Relaxed crystal structures

AcIn (Pm-3m), relaxed in r2SCAN:
{"group": "Pm-3m", "cell": {"a": 4.11}, "sites": [["Ac", "1a", 0, 0, 0], ["In", "1b", 0.5, 0.5, 0.5]]}

LuInAl2 (P4/mmm), relaxed in r2SCAN:
{"group": "P4/mmm", "cell": {"a": 4.318, "c": 4.245}, "sites": [["Lu", "1a", 0, 0, 0], ["In", "1c", 0.5, 0.5, 0], ["Al", "2e", 0, 0.5, 0.5]]}

LuIn2Al (P4/mmm), relaxed in r2SCAN:
{"group": "P4/mmm", "cell": {"a": 4.416, "c": 4.464}, "sites": [["Lu", "1a", 0, 0, 0], ["Al", "1c", 0.5, 0.5, 0], ["In", "2e", 0, 0.5, 0.5]]}

LuInGa2 (P4/mmm), relaxed in PBE:
{"group": "P4/mmm", "cell": {"a": 4.443, "c": 4.2}, "sites": [["Lu", "1a", 0, 0, 0], ["In", "1c", 0.5, 0.5, 0], ["Ga", "2e", 0, 0.5, 0.5]]}

LuInGa2 (P4/mmm), relaxed in r2SCAN:
{"group": "P4/mmm", "cell": {"a": 4.383, "c": 4.162}, "sites": [["Lu", "1a", 0, 0, 0], ["In", "1c", 0.5, 0.5, 0], ["Ga", "2e", 0, 0.5, 0.5]]}

YInAl2 (P4/mmm), relaxed in PBE:
{"group": "P4/mmm", "cell": {"a": 4.424, "c": 4.334}, "sites": [["Y", "1a", 0, 0, 0], ["In", "1c", 0.5, 0.5, 0], ["Al", "2e", 0, 0.5, 0.5]]}

LuInGaAl (Pmmm), relaxed in r2SCAN:
{"group": "Pmmm", "cell": {"a": 4.302, "b": 4.387, "c": 4.218}, "sites": [["Lu", "1a", 0, 0, 0], ["In", "1f", 0.5, 0.5, 0], ["Al", "1g", 0, 0.5, 0.5], ["Ga", "1d", 0.5, 0, 0.5]]}

LuInAl2 (P4/mmm), relaxed in PBE:
{"group": "P4/mmm", "cell": {"a": 4.361, "c": 4.273}, "sites": [["Lu", "1a", 0, 0, 0], ["In", "1c", 0.5, 0.5, 0], ["Al", "2e", 0, 0.5, 0.5]]}
